Relaxed structures from a DFT study of an adlayer of CH3 on Si-terminated MnP-type RhSi(011) (axes b < a < c)

They can include metastable forms and reference structures, such as a clean host or a free molecule. Learned potentials proposed many of the starting structures, and made any amorphous part.

A slab (C12H36Rh48Si48), relaxed in rev-vdW-DF2 with the first 48 atoms held:
144
Lattice="13.2151 0 0 -5.5688 11.9845 0 0 0 22.5" pbc="T T F"
Si 12.645 1.027 6
Si 5.431 1.414 6
Si 7.949 4.023 6
Si 0.735 4.41 6
Si 3.253 7.019 6
Si 9.255 7.406 6
Si -1.443 10.016 6
Si 4.559 10.403 6
Rh 10.353 0.718 6.726
Rh 1.421 2.201 6.726
Rh 5.657 3.714 6.726
Rh 9.94 5.197 6.726
Rh 0.961 6.71 6.726
Rh 5.244 8.194 6.726
Rh -3.735 9.707 6.726
Rh 0.548 11.19 6.726
Rh 3.475 0.243 6.992
Rh 7.711 1.756 6.992
Rh -1.221 3.239 6.992
Rh 3.015 4.752 6.992
Rh 7.298 6.235 6.992
Rh -1.681 7.748 6.992
Rh 2.602 9.231 6.992
Rh 6.838 10.744 6.992
Si 3.701 2.543 7.718
Si 9.702 2.93 7.718
Si -0.995 5.539 7.718
Si 5.006 5.926 7.718
Si 7.524 8.535 7.718
Si 0.31 8.922 7.718
Si 2.828 11.531 7.718
Si -4.386 11.918 7.718
Si 0.161 2.173 8.795
Si 6.162 2.559 8.795
Si 8.68 5.169 8.795
Si 1.466 5.556 8.795
Si 3.984 8.165 8.795
Si -3.23 8.552 8.795
Si -0.712 11.161 8.795
Si 5.289 11.548 8.795
Rh 6.848 0.35 9.521
Rh 11.084 1.863 9.521
Rh 2.152 3.346 9.521
Rh 6.388 4.859 9.521
Rh -2.544 6.343 9.521
Rh 1.692 7.856 9.521
Rh 5.975 9.339 9.521
Rh -3.004 10.852 9.521
Rh 4.226 1.382 9.743
Rh 8.428 2.933 9.702
Rh -0.463 4.385 9.697
Rh 3.737 5.931 9.696
Rh 3.35 10.37 9.737
Rh 7.556 11.914 9.697
Rh 8.047 7.382 9.768
Rh -0.96 8.911 9.754
Si 4.412 3.723 10.446
Si 9.1 0.732 10.452
Si 1.951 1.075 10.464
Si 10.452 4.071 10.458
Si -0.285 6.713 10.471
Si 5.759 7.062 10.501
Si 8.241 9.708 10.47
Si 1.071 10.065 10.487
Si 5.679 0.423 11.683
Si 11.636 0.798 11.704
Si 0.949 3.424 11.683
Si 6.925 3.793 11.702
Si 9.476 6.373 11.656
Si 2.248 6.807 11.694
Si 4.812 9.382 11.672
Si -2.44 9.825 11.664
Rh -1.373 3.136 12.127
Rh 2.991 4.593 12.139
Rh 7.714 1.59 12.185
Rh 6.833 10.569 12.166
Rh -1.794 7.587 12.331
Rh 2.512 9.097 12.329
Rh 3.373 0.119 12.36
Rh 0.691 1.126 12.37
Rh 4.959 2.606 12.393
Rh 9.226 4.105 12.427
Rh 0.276 5.608 12.394
Rh 7.194 6.075 12.35
Rh 4.538 7.111 12.448
Rh 8.831 8.608 12.441
Rh -0.154 10.11 12.43
Rh 4.116 11.573 12.365
Si 9.915 1.898 13.272
Si 2.638 2.374 13.251
Si 5.132 4.894 13.309
Si -1.938 5.195 13.294
Si 0.501 7.897 13.297
Si 6.555 8.328 13.288
Si -4.256 10.965 13.297
Si 1.844 11.348 13.267
C -2.602 8.076 14.282
C 3.256 8.84 14.338
C 7.897 5.661 14.356
H -3.712 8.234 14.37
C -1.5 11.911 14.392
H 8.095 4.585 14.54
H 4.122 9.492 14.491
H 4.903 0.619 14.558
H 8.808 6.227 14.557
H 3.555 7.793 14.552
H -2.135 8.999 14.641
H -1.141 10.887 14.607
H -2.398 7.263 14.984
H 3.266 0.156 15.096
C 10.262 1.663 15.131
C 2.234 2.635 15.098
H 7.13 5.971 15.069
H 2.478 9.109 15.052
H 1.948 3.691 15.231
C 5.087 4.702 15.204
C -1.907 4.963 15.189
C 0.553 7.735 15.194
C 6.411 8.462 15.189
C -4.392 10.947 15.198
C 1.74 11.573 15.159
H 11.346 1.727 15.31
H -1.529 3.942 15.341
H 7.1 0.647 15.377
H 1.378 2.016 15.405
H 7.807 10.622 15.449
H 9.916 0.678 15.472
H 4.08 4.36 15.47
H 1.392 7.098 15.514
H -0.378 7.277 15.542
H 6.059 9.464 15.474
H 5.813 3.953 15.557
H 5.704 7.727 15.598
H 0.96 10.956 15.626
H 2.705 11.319 15.621
H -4.253 11.955 15.612
H 9.76 2.438 15.733
H 10.313 5.029 15.653
H -1.225 5.646 15.712
H 5.274 5.647 15.735
H 7.395 8.3 15.655
H 0.646 8.71 15.695
H -3.677 10.27 15.689
H 3.086 2.414 15.757

A slab (C14H42Rh48Si48), relaxed in rev-vdW-DF2 with the first 48 atoms held:
152
Lattice="13.2151 0 0 -5.5688 11.9845 0 0 0 22.5" pbc="T T F"
Si 12.645 1.027 6
Si 5.431 1.414 6
Si 7.949 4.023 6
Si 0.735 4.41 6
Si 3.253 7.019 6
Si 9.255 7.406 6
Si -1.443 10.016 6
Si 4.559 10.403 6
Rh 10.353 0.718 6.726
Rh 1.421 2.201 6.726
Rh 5.657 3.714 6.726
Rh 9.94 5.197 6.726
Rh 0.961 6.71 6.726
Rh 5.244 8.194 6.726
Rh -3.735 9.707 6.726
Rh 0.548 11.19 6.726
Rh 3.475 0.243 6.992
Rh 7.711 1.756 6.992
Rh -1.221 3.239 6.992
Rh 3.015 4.752 6.992
Rh 7.298 6.235 6.992
Rh -1.681 7.748 6.992
Rh 2.602 9.231 6.992
Rh 6.838 10.744 6.992
Si 3.701 2.543 7.718
Si 9.702 2.93 7.718
Si -0.995 5.539 7.718
Si 5.006 5.926 7.718
Si 7.524 8.535 7.718
Si 0.31 8.922 7.718
Si 2.828 11.531 7.718
Si -4.386 11.918 7.718
Si 0.161 2.173 8.795
Si 6.162 2.559 8.795
Si 8.68 5.169 8.795
Si 1.466 5.556 8.795
Si 3.984 8.165 8.795
Si -3.23 8.552 8.795
Si -0.712 11.161 8.795
Si 5.289 11.548 8.795
Rh 6.848 0.35 9.521
Rh 11.084 1.863 9.521
Rh 2.152 3.346 9.521
Rh 6.388 4.859 9.521
Rh -2.544 6.343 9.521
Rh 1.692 7.856 9.521
Rh 5.975 9.339 9.521
Rh -3.004 10.852 9.521
Rh 4.218 1.38 9.739
Rh -0.47 4.377 9.738
Rh 8.059 7.379 9.704
Rh -0.959 8.912 9.75
Rh 3.357 10.377 9.713
Rh 8.462 2.966 9.767
Rh 3.766 5.972 9.766
Rh 7.561 11.906 9.766
Si 9.104 0.712 10.474
Si 1.94 1.076 10.489
Si 4.397 3.73 10.453
Si 10.488 4.086 10.476
Si -0.29 6.714 10.466
Si 5.795 7.082 10.456
Si 8.233 9.699 10.474
Si 1.073 10.058 10.473
Si 11.6 0.766 11.628
Si 5.646 0.381 11.672
Si 0.959 3.421 11.654
Si 6.898 3.758 11.698
Si 9.443 6.365 11.654
Si 2.215 6.792 11.707
Si 4.732 9.328 11.651
Si -2.481 9.8 11.653
Rh 7.109 6.115 12.141
Rh 7.663 1.531 12.167
Rh 2.975 4.563 12.174
Rh 2.408 9.14 12.194
Rh 3.345 0.104 12.344
Rh -1.347 3.046 12.286
Rh -1.815 7.57 12.319
Rh 6.689 10.523 12.308
Rh 0.665 1.121 12.431
Rh 4.954 2.566 12.366
Rh 0.251 5.599 12.394
Rh 8.787 8.597 12.407
Rh -0.212 10.095 12.402
Rh 4.106 11.561 12.439
Rh 9.124 4.073 12.46
Rh 4.437 7.063 12.493
Si 9.767 1.913 13.322
Si 2.691 2.356 13.258
Si 5.143 4.867 13.292
Si -1.991 5.224 13.288
Si 0.489 7.909 13.274
Si 6.555 8.174 13.289
Si -4.253 10.923 13.3
Si 1.824 11.284 13.285
C -0.539 2.431 14.214
C 5.791 10.955 14.239
H 0.052 1.469 14.302
C -2.468 8.089 14.308
H 4.665 10.973 14.318
C -1.455 11.869 14.354
H 4.96 0.565 14.504
C 8.505 4.597 14.467
C 3.869 7.462 14.536
H -3.537 7.871 14.504
H -2.284 9.149 14.494
H 0.11 3.226 14.589
H 7.601 4.012 14.641
H 8.295 5.665 14.605
H -1.1 10.841 14.562
H 6.169 11.909 14.613
H 2.948 6.895 14.693
H 3.693 8.528 14.738
H 11.857 2.259 14.914
H 6.056 10.164 14.943
H -1.892 7.505 15.024
H 3.332 0.117 15.079
C 2.568 2.585 15.149
C 9.65 1.757 15.226
H 9.275 4.288 15.17
C 5.288 4.59 15.176
C -1.795 5.193 15.19
H 4.643 7.082 15.203
C 0.694 7.92 15.175
C 6.844 8.024 15.181
C -4.295 10.894 15.213
C 1.699 11.33 15.192
H 5.574 3.549 15.39
H 2.24 3.615 15.358
H -0.793 5.574 15.436
H 6.908 6.953 15.414
H 1.602 8.469 15.45
H 7.812 8.475 15.433
H 8.577 1.845 15.45
H 7.036 0.357 15.554
H 9.998 0.787 15.601
H 1.869 1.893 15.637
H 3.56 2.451 15.601
H -1.851 4.161 15.554
H 4.295 4.766 15.613
H 0.761 6.911 15.605
H -0.162 8.435 15.636
H 7.952 10.51 15.551
H 0.924 10.646 15.56
H 2.663 11.025 15.629
H -4.191 11.913 15.614
H 6.008 5.251 15.675
H -2.536 5.787 15.737
H -3.507 10.275 15.659
H 10.161 2.549 15.79
H 6.078 8.458 15.837

A slab (C14H42Rh48Si48), relaxed in rev-vdW-DF2 with the first 48 atoms held:
152
Lattice="13.2151 0 0 -5.5688 11.9845 0 0 0 22.5" pbc="T T F"
Si 12.645 1.027 6
Si 5.431 1.414 6
Si 7.949 4.023 6
Si 0.735 4.41 6
Si 3.253 7.019 6
Si 9.255 7.406 6
Si -1.443 10.016 6
Si 4.559 10.403 6
Rh 10.353 0.718 6.726
Rh 1.421 2.201 6.726
Rh 5.657 3.714 6.726
Rh 9.94 5.197 6.726
Rh 0.961 6.71 6.726
Rh 5.244 8.194 6.726
Rh -3.735 9.707 6.726
Rh 0.548 11.19 6.726
Rh 3.475 0.243 6.992
Rh 7.711 1.756 6.992
Rh -1.221 3.239 6.992
Rh 3.015 4.752 6.992
Rh 7.298 6.235 6.992
Rh -1.681 7.748 6.992
Rh 2.602 9.231 6.992
Rh 6.838 10.744 6.992
Si 3.701 2.543 7.718
Si 9.702 2.93 7.718
Si -0.995 5.539 7.718
Si 5.006 5.926 7.718
Si 7.524 8.535 7.718
Si 0.31 8.922 7.718
Si 2.828 11.531 7.718
Si -4.386 11.918 7.718
Si 0.161 2.173 8.795
Si 6.162 2.559 8.795
Si 8.68 5.169 8.795
Si 1.466 5.556 8.795
Si 3.984 8.165 8.795
Si -3.23 8.552 8.795
Si -0.712 11.161 8.795
Si 5.289 11.548 8.795
Rh 6.848 0.35 9.521
Rh 11.084 1.863 9.521
Rh 2.152 3.346 9.521
Rh 6.388 4.859 9.521
Rh -2.544 6.343 9.521
Rh 1.692 7.856 9.521
Rh 5.975 9.339 9.521
Rh -3.004 10.852 9.521
Rh 4.232 1.389 9.694
Rh 8.053 7.382 9.714
Rh -0.963 8.901 9.74
Rh 3.35 10.37 9.748
Rh 8.46 2.968 9.757
Rh -0.467 4.382 9.751
Rh 3.736 5.915 9.755
Rh 7.56 11.904 9.771
Si 1.943 1.077 10.45
Si 9.101 0.721 10.455
Si 4.405 3.717 10.461
Si 10.491 4.082 10.482
Si -0.284 6.71 10.475
Si 5.77 7.062 10.47
Si 8.238 9.693 10.499
Si 1.077 10.056 10.468
Si 11.597 0.769 11.647
Si 0.956 3.397 11.624
Si 9.44 6.352 11.649
Si 5.625 0.405 11.684
Si 6.908 3.786 11.689
Si 2.236 6.822 11.655
Si 4.785 9.379 11.659
Si -2.468 9.8 11.652
Rh 3.309 0.146 12.135
Rh 7.655 1.555 12.143
Rh 7.123 6.126 12.178
Rh -1.332 3.05 12.295
Rh 2.886 4.589 12.331
Rh -1.824 7.557 12.297
Rh 0.683 1.133 12.424
Rh 4.956 2.598 12.38
Rh 0.275 5.617 12.422
Rh 4.515 7.102 12.417
Rh 2.494 9.099 12.358
Rh -0.204 10.085 12.372
Rh 6.737 10.568 12.361
Rh 4.078 11.585 12.407
Rh 9.132 4.066 12.469
Rh 8.808 8.591 12.457
Si 9.771 1.896 13.322
Si 2.766 2.214 13.283
Si 5.175 4.896 13.279
Si -1.974 5.212 13.301
Si 0.451 7.942 13.291
Si 6.555 8.226 13.305
Si -4.15 10.953 13.274
Si 1.751 11.337 13.257
C -0.473 2.446 14.213
C -2.667 8.078 14.228
H 0.147 1.505 14.307
C 2.1 5.057 14.289
H 9.424 8.106 14.346
H 0.989 5.159 14.374
C 3.206 8.817 14.378
C 6.128 11.073 14.367
C 8.489 4.547 14.479
H -2.273 9.046 14.545
H 4.145 9.352 14.526
H 5.044 10.939 14.536
H 11.932 0.133 14.571
H 0.16 3.251 14.593
H 7.577 3.968 14.637
H 8.289 5.616 14.635
H 2.523 6.01 14.617
H 3.385 7.755 14.622
H 11.925 2.252 14.911
H -2.377 7.316 14.948
H 2.364 4.277 15.005
H 2.467 9.204 15.084
H 6.648 10.444 15.091
C 1.355 11.61 15.105
H 6.581 0.667 15.214
C 9.668 1.704 15.222
C 2.865 2.051 15.184
H 9.251 4.216 15.182
C 5.291 4.761 15.182
C -1.82 5.14 15.214
C 0.415 7.922 15.2
C 6.571 8.046 15.208
C -3.95 10.901 15.175
H 3.3 1.06 15.372
H 6.967 7.044 15.419
H -2.886 10.974 15.44
H 0.545 10.953 15.45
H 8.601 1.82 15.463
H 5.399 3.712 15.494
H -1.866 4.092 15.529
H -0.837 5.526 15.514
H 9.987 0.708 15.556
H 3.536 2.798 15.626
H 4.368 5.163 15.626
H 6.135 5.322 15.595
H 1.237 7.342 15.638
H -0.529 7.496 15.551
H 0.477 8.946 15.592
H -4.347 9.977 15.614
H -4.471 11.755 15.633
H 1.894 2.104 15.698
H 5.571 8.117 15.661
H 7.23 8.768 15.707
H 10.214 2.455 15.808
H -2.591 5.682 15.776
H 2.233 11.466 15.752

A slab (C14H42Rh48Si48), relaxed in rev-vdW-DF2 with the first 48 atoms held:
152
Lattice="13.2151 0 0 -5.5688 11.9845 0 0 0 22.5" pbc="T T F"
Si 12.645 1.027 6
Si 5.431 1.414 6
Si 7.949 4.023 6
Si 0.735 4.41 6
Si 3.253 7.019 6
Si 9.255 7.406 6
Si -1.443 10.016 6
Si 4.559 10.403 6
Rh 10.353 0.718 6.726
Rh 1.421 2.201 6.726
Rh 5.657 3.714 6.726
Rh 9.94 5.197 6.726
Rh 0.961 6.71 6.726
Rh 5.244 8.194 6.726
Rh -3.735 9.707 6.726
Rh 0.548 11.19 6.726
Rh 3.475 0.243 6.992
Rh 7.711 1.756 6.992
Rh -1.221 3.239 6.992
Rh 3.015 4.752 6.992
Rh 7.298 6.235 6.992
Rh -1.681 7.748 6.992
Rh 2.602 9.231 6.992
Rh 6.838 10.744 6.992
Si 3.701 2.543 7.718
Si 9.702 2.93 7.718
Si -0.995 5.539 7.718
Si 5.006 5.926 7.718
Si 7.524 8.535 7.718
Si 0.31 8.922 7.718
Si 2.828 11.531 7.718
Si -4.386 11.918 7.718
Si 0.161 2.173 8.795
Si 6.162 2.559 8.795
Si 8.68 5.169 8.795
Si 1.466 5.556 8.795
Si 3.984 8.165 8.795
Si -3.23 8.552 8.795
Si -0.712 11.161 8.795
Si 5.289 11.548 8.795
Rh 6.848 0.35 9.521
Rh 11.084 1.863 9.521
Rh 2.152 3.346 9.521
Rh 6.388 4.859 9.521
Rh -2.544 6.343 9.521
Rh 1.692 7.856 9.521
Rh 5.975 9.339 9.521
Rh -3.004 10.852 9.521
Rh 3.735 5.915 9.739
Rh 8.057 7.381 9.71
Rh -0.963 8.902 9.741
Rh 3.367 10.385 9.7
Rh 4.257 1.431 9.758
Rh 8.453 2.955 9.777
Rh -0.465 4.382 9.753
Rh 7.563 11.905 9.768
Si 1.086 10.053 10.441
Si 9.094 0.715 10.495
Si 1.953 1.069 10.466
Si 4.417 3.741 10.468
Si 10.489 4.083 10.484
Si -0.28 6.708 10.48
Si 5.781 7.064 10.452
Si 8.237 9.695 10.492
Si 11.603 0.768 11.644
Si 0.952 3.371 11.623
Si 5.634 0.35 11.685
Si 6.915 3.772 11.679
Si 9.463 6.363 11.673
Si 2.247 6.809 11.651
Si 4.78 9.379 11.685
Si -2.474 9.778 11.671
Rh 2.453 9.136 12.148
Rh 3.299 0.117 12.165
Rh 7.652 1.527 12.226
Rh 7.122 6.111 12.168
Rh -1.338 3.049 12.307
Rh 2.906 4.565 12.29
Rh -1.773 7.558 12.332
Rh 6.745 10.563 12.345
Rh 0.681 1.122 12.432
Rh 0.297 5.587 12.416
Rh 4.51 7.106 12.373
Rh 8.793 8.571 12.424
Rh -0.199 10.07 12.365
Rh 4.095 11.573 12.426
Rh 4.99 2.504 12.454
Rh 9.135 4.072 12.47
Si 0.561 7.931 13.248
Si 9.811 1.905 13.328
Si 2.768 2.199 13.314
Si 5.142 4.923 13.262
Si -1.969 5.238 13.304
Si 6.531 8.215 13.288
Si -4.153 10.917 13.28
Si 1.83 11.18 13.278
C -0.489 2.455 14.222
C 2.108 5.072 14.244
H 0.078 1.481 14.313
H 0.992 5.145 14.338
C -2.292 8.127 14.35
H 6.931 1.925 14.414
C 5.832 2.03 14.391
C 6.093 11.001 14.359
H 11.743 0.087 14.548
C 8.448 4.573 14.468
H 2.513 6.041 14.547
H -2.091 9.194 14.487
H 0.183 3.239 14.578
H 7.517 4.027 14.627
H 8.277 5.647 14.627
H -3.357 7.931 14.584
H 5.051 10.679 14.557
H 5.394 1.067 14.673
H 11.916 2.315 14.939
H 2.386 4.313 14.976
H 5.562 2.805 15.11
H -1.686 7.561 15.057
C 0.827 7.938 15.138
H 6.736 10.476 15.067
C 9.696 1.721 15.233
C 2.731 2.06 15.218
H 9.196 4.221 15.177
C 5.097 5.112 15.161
C -1.874 5.212 15.212
C 6.523 8.095 15.191
C -3.949 10.842 15.18
C 1.67 11.195 15.18
H 1.896 8.103 15.337
H 3.116 1.057 15.446
H 4.675 6.105 15.376
H -2.89 10.974 15.443
H 8.644 1.905 15.495
H -0.895 5.597 15.531
H 6.728 7.053 15.46
H 0.642 10.962 15.495
H 7.532 0.163 15.633
H 9.956 0.706 15.561
H 11.262 4.182 15.576
H 4.445 4.37 15.635
H 6.087 5.054 15.63
H 0.52 7.01 15.636
H 5.556 8.382 15.631
H 7.306 8.717 15.646
H 0.27 8.773 15.585
H -4.28 9.883 15.6
H 2.333 10.405 15.566
H 1.73 2.15 15.66
H 3.398 2.776 15.714
H -2.652 5.81 15.702
H -4.522 11.651 15.658
H 10.29 2.435 15.818

A slab (C14H42Rh48Si48), relaxed in rev-vdW-DF2 with the first 48 atoms held:
152
Lattice="13.2151 0 0 -5.5688 11.9845 0 0 0 22.5" pbc="T T F"
Si 12.645 1.027 6
Si 5.431 1.414 6
Si 7.949 4.023 6
Si 0.735 4.41 6
Si 3.253 7.019 6
Si 9.255 7.406 6
Si -1.443 10.016 6
Si 4.559 10.403 6
Rh 10.353 0.718 6.726
Rh 1.421 2.201 6.726
Rh 5.657 3.714 6.726
Rh 9.94 5.197 6.726
Rh 0.961 6.71 6.726
Rh 5.244 8.194 6.726
Rh -3.735 9.707 6.726
Rh 0.548 11.19 6.726
Rh 3.475 0.243 6.992
Rh 7.711 1.756 6.992
Rh -1.221 3.239 6.992
Rh 3.015 4.752 6.992
Rh 7.298 6.235 6.992
Rh -1.681 7.748 6.992
Rh 2.602 9.231 6.992
Rh 6.838 10.744 6.992
Si 3.701 2.543 7.718
Si 9.702 2.93 7.718
Si -0.995 5.539 7.718
Si 5.006 5.926 7.718
Si 7.524 8.535 7.718
Si 0.31 8.922 7.718
Si 2.828 11.531 7.718
Si -4.386 11.918 7.718
Si 0.161 2.173 8.795
Si 6.162 2.559 8.795
Si 8.68 5.169 8.795
Si 1.466 5.556 8.795
Si 3.984 8.165 8.795
Si -3.23 8.552 8.795
Si -0.712 11.161 8.795
Si 5.289 11.548 8.795
Rh 6.848 0.35 9.521
Rh 11.084 1.863 9.521
Rh 2.152 3.346 9.521
Rh 6.388 4.859 9.521
Rh -2.544 6.343 9.521
Rh 1.692 7.856 9.521
Rh 5.975 9.339 9.521
Rh -3.004 10.852 9.521
Rh -0.455 4.385 9.701
Rh 3.738 5.921 9.748
Rh 8.054 7.381 9.72
Rh -0.962 8.9 9.745
Rh 3.352 10.379 9.749
Rh 7.557 11.898 9.741
Rh 4.264 1.436 9.766
Rh 8.452 2.958 9.769
Si 10.489 4.083 10.447
Si 9.099 0.726 10.489
Si 1.963 1.067 10.45
Si 4.415 3.744 10.484
Si -0.283 6.7 10.468
Si 5.774 7.061 10.466
Si 8.244 9.697 10.489
Si 1.077 10.053 10.472
Si 9.428 6.332 11.643
Si 2.225 6.799 11.631
Si 4.799 9.389 11.644
Si 5.651 0.379 11.704
Si 11.611 0.796 11.677
Si 0.925 3.363 11.675
Si 6.891 3.752 11.701
Si -2.441 9.791 11.657
Rh -1.405 3.129 12.136
Rh 3.311 0.122 12.169
Rh 7.689 1.533 12.224
Rh 7.099 6.103 12.184
Rh 2.895 4.582 12.284
Rh -1.823 7.529 12.288
Rh 2.505 9.066 12.328
Rh 6.768 10.568 12.339
Rh 0.672 1.093 12.365
Rh 0.28 5.602 12.404
Rh 4.511 7.123 12.407
Rh 8.82 8.565 12.431
Rh -0.177 10.074 12.396
Rh 4.109 11.565 12.411
Rh 4.947 2.503 12.493
Rh 9.124 4.083 12.477
Si 9.897 1.92 13.316
Si 2.668 2.217 13.307
Si 5.132 4.92 13.29
Si -1.945 5.167 13.292
Si 0.437 7.91 13.29
Si 6.578 8.235 13.287
Si -4.132 10.922 13.257
Si 1.824 11.257 13.288
C -2.728 7.943 14.223
C 2.144 5.095 14.251
H 9.363 8.033 14.301
C 3.317 8.625 14.284
H 1.058 4.902 14.404
H 3.765 7.612 14.408
C 6.246 11.124 14.356
H 12.094 0.186 14.529
C 5.587 2.047 14.507
C 8.498 4.604 14.477
H 2.355 6.14 14.481
H 4.094 9.352 14.537
H 5.16 11.032 14.544
H 8.263 5.668 14.619
H -2.3 8.869 14.615
H 5.326 0.997 14.669
H 6.668 2.179 14.651
H 7.61 4.001 14.681
H -2.523 7.122 14.914
H 2.649 4.472 14.986
H 2.515 8.682 15.02
H 6.759 10.488 15.078
C 10.042 1.723 15.213
C 2.372 2.159 15.187
H 5.05 2.671 15.22
H 9.294 4.32 15.165
C -1.651 5.014 15.184
C 5.162 5.098 15.195
C 0.37 7.925 15.202
C 6.623 8.106 15.194
C -3.894 10.842 15.15
C 1.72 11.38 15.192
H 1.314 2.352 15.424
H -1.522 3.94 15.38
H -0.71 5.516 15.439
H 4.801 6.103 15.449
H -2.826 10.979 15.38
H 7.487 0.419 15.531
H 9.826 0.691 15.516
H 2.623 1.145 15.519
H 6.855 7.064 15.45
H -0.633 7.631 15.527
H 11.047 1.98 15.577
H 6.172 4.985 15.61
H 7.415 8.735 15.621
H 0.556 8.939 15.583
H -4.216 9.889 15.587
H 2.477 10.72 15.641
H 0.732 11.08 15.571
H -4.456 11.652 15.635
H 9.315 2.379 15.713
H 4.51 4.378 15.703
H 1.089 7.241 15.675
H 5.675 8.375 15.681
H 2.99 2.851 15.775
H -2.432 5.391 15.858

A slab (C16H48Rh48Si48), relaxed in rev-vdW-DF2 with the first 48 atoms held:
160
Lattice="13.2151 0 0 -5.5688 11.9845 0 0 0 22.5" pbc="T T F"
Si 12.645 1.027 6
Si 5.431 1.414 6
Si 7.949 4.023 6
Si 0.735 4.41 6
Si 3.253 7.019 6
Si 9.255 7.406 6
Si -1.443 10.016 6
Si 4.559 10.403 6
Rh 10.353 0.718 6.726
Rh 1.421 2.201 6.726
Rh 5.657 3.714 6.726
Rh 9.94 5.197 6.726
Rh 0.961 6.71 6.726
Rh 5.244 8.194 6.726
Rh -3.735 9.707 6.726
Rh 0.548 11.19 6.726
Rh 3.475 0.243 6.992
Rh 7.711 1.756 6.992
Rh -1.221 3.239 6.992
Rh 3.015 4.752 6.992
Rh 7.298 6.235 6.992
Rh -1.681 7.748 6.992
Rh 2.602 9.231 6.992
Rh 6.838 10.744 6.992
Si 3.701 2.543 7.718
Si 9.702 2.93 7.718
Si -0.995 5.539 7.718
Si 5.006 5.926 7.718
Si 7.524 8.535 7.718
Si 0.31 8.922 7.718
Si 2.828 11.531 7.718
Si -4.386 11.918 7.718
Si 0.161 2.173 8.795
Si 6.162 2.559 8.795
Si 8.68 5.169 8.795
Si 1.466 5.556 8.795
Si 3.984 8.165 8.795
Si -3.23 8.552 8.795
Si -0.712 11.161 8.795
Si 5.289 11.548 8.795
Rh 6.848 0.35 9.521
Rh 11.084 1.863 9.521
Rh 2.152 3.346 9.521
Rh 6.388 4.859 9.521
Rh -2.544 6.343 9.521
Rh 1.692 7.856 9.521
Rh 5.975 9.339 9.521
Rh -3.004 10.852 9.521
Rh 4.233 1.391 9.706
Rh -0.463 4.387 9.705
Rh 8.056 7.383 9.705
Rh 3.36 10.379 9.705
Rh 8.452 2.942 9.814
Rh 3.756 5.938 9.814
Rh -0.94 8.935 9.814
Rh 7.579 11.931 9.814
Si 9.103 0.712 10.492
Si 1.964 1.088 10.453
Si 4.407 3.708 10.491
Si 10.483 4.084 10.454
Si -0.289 6.705 10.491
Si 5.787 7.08 10.453
Si 8.23 9.701 10.491
Si 1.091 10.076 10.454
Si 5.602 0.372 11.629
Si 0.905 3.368 11.628
Si 9.425 6.364 11.628
Si 4.729 9.36 11.628
Si 11.597 0.791 11.675
Si 6.901 3.787 11.677
Si 2.205 6.784 11.676
Si -2.49 9.779 11.676
Rh 3.264 0.144 12.153
Rh -1.431 3.14 12.153
Rh 7.087 6.136 12.153
Rh 2.391 9.133 12.153
Rh 7.548 1.527 12.354
Rh 4.965 2.596 12.433
Rh 2.852 4.523 12.354
Rh 0.27 5.593 12.433
Rh -1.844 7.519 12.356
Rh 8.788 8.589 12.432
Rh 6.675 10.515 12.355
Rh 4.093 11.585 12.433
Rh 0.597 1.122 12.468
Rh 9.116 4.119 12.468
Rh 4.42 7.114 12.467
Rh -0.276 10.111 12.469
Si 9.818 1.943 13.308
Si 2.729 2.193 13.308
Si 5.121 4.939 13.307
Si -1.966 5.189 13.308
Si 0.426 7.936 13.308
Si 6.553 8.186 13.308
Si -4.27 10.931 13.308
Si 1.858 11.181 13.308
C 6.711 1.919 14.303
C 2.011 4.916 14.301
C -2.683 7.912 14.303
C 5.835 10.909 14.302
C 0.05 1.844 14.442
H 5.595 2 14.359
C 8.571 4.84 14.443
H 0.896 5 14.356
C 3.874 7.834 14.442
H 9.417 7.991 14.358
C -0.823 10.833 14.442
H 4.72 10.993 14.357
H 12.183 1.865 14.557
H 7.135 2.861 14.649
H 7.488 4.86 14.558
H 2.437 5.856 14.648
H 2.792 7.853 14.558
H -2.26 8.855 14.648
H -1.906 10.852 14.557
H 6.261 11.85 14.648
H 0.436 2.836 14.69
H 8.955 5.834 14.691
H 4.258 8.827 14.689
H -0.44 11.828 14.688
H 6.95 1.129 15.019
H 2.246 4.125 15.017
H -2.443 7.123 15.02
H 6.071 10.118 15.018
H 0.464 1.106 15.136
H 8.986 4.103 15.136
H 4.291 7.097 15.135
H -0.407 10.098 15.137
C 9.934 1.848 15.22
C 3.046 2.026 15.195
C 5.237 4.842 15.22
C -1.648 5.022 15.196
C 0.541 7.84 15.221
C 6.87 8.019 15.195
C -4.156 10.835 15.22
C 2.176 11.014 15.195
H 3.507 1.04 15.346
H -1.186 4.036 15.347
H 7.328 7.031 15.347
H 2.639 10.029 15.347
H 3.767 2.782 15.527
H -0.926 5.777 15.528
H 7.595 8.772 15.526
H 2.896 11.77 15.528
H 10.349 0.899 15.581
H 8.918 1.948 15.63
H 10.539 2.66 15.639
H 5.65 3.891 15.577
H 4.221 4.943 15.628
H 5.844 5.652 15.64
H 0.956 6.892 15.581
H -0.475 7.94 15.628
H 1.145 8.653 15.641
H -3.74 9.886 15.579
H 8.044 10.934 15.629
H -3.551 11.647 15.641
H 2.16 2.091 15.839
H 10.682 5.087 15.84
H 5.986 8.087 15.84
H 1.29 11.078 15.839
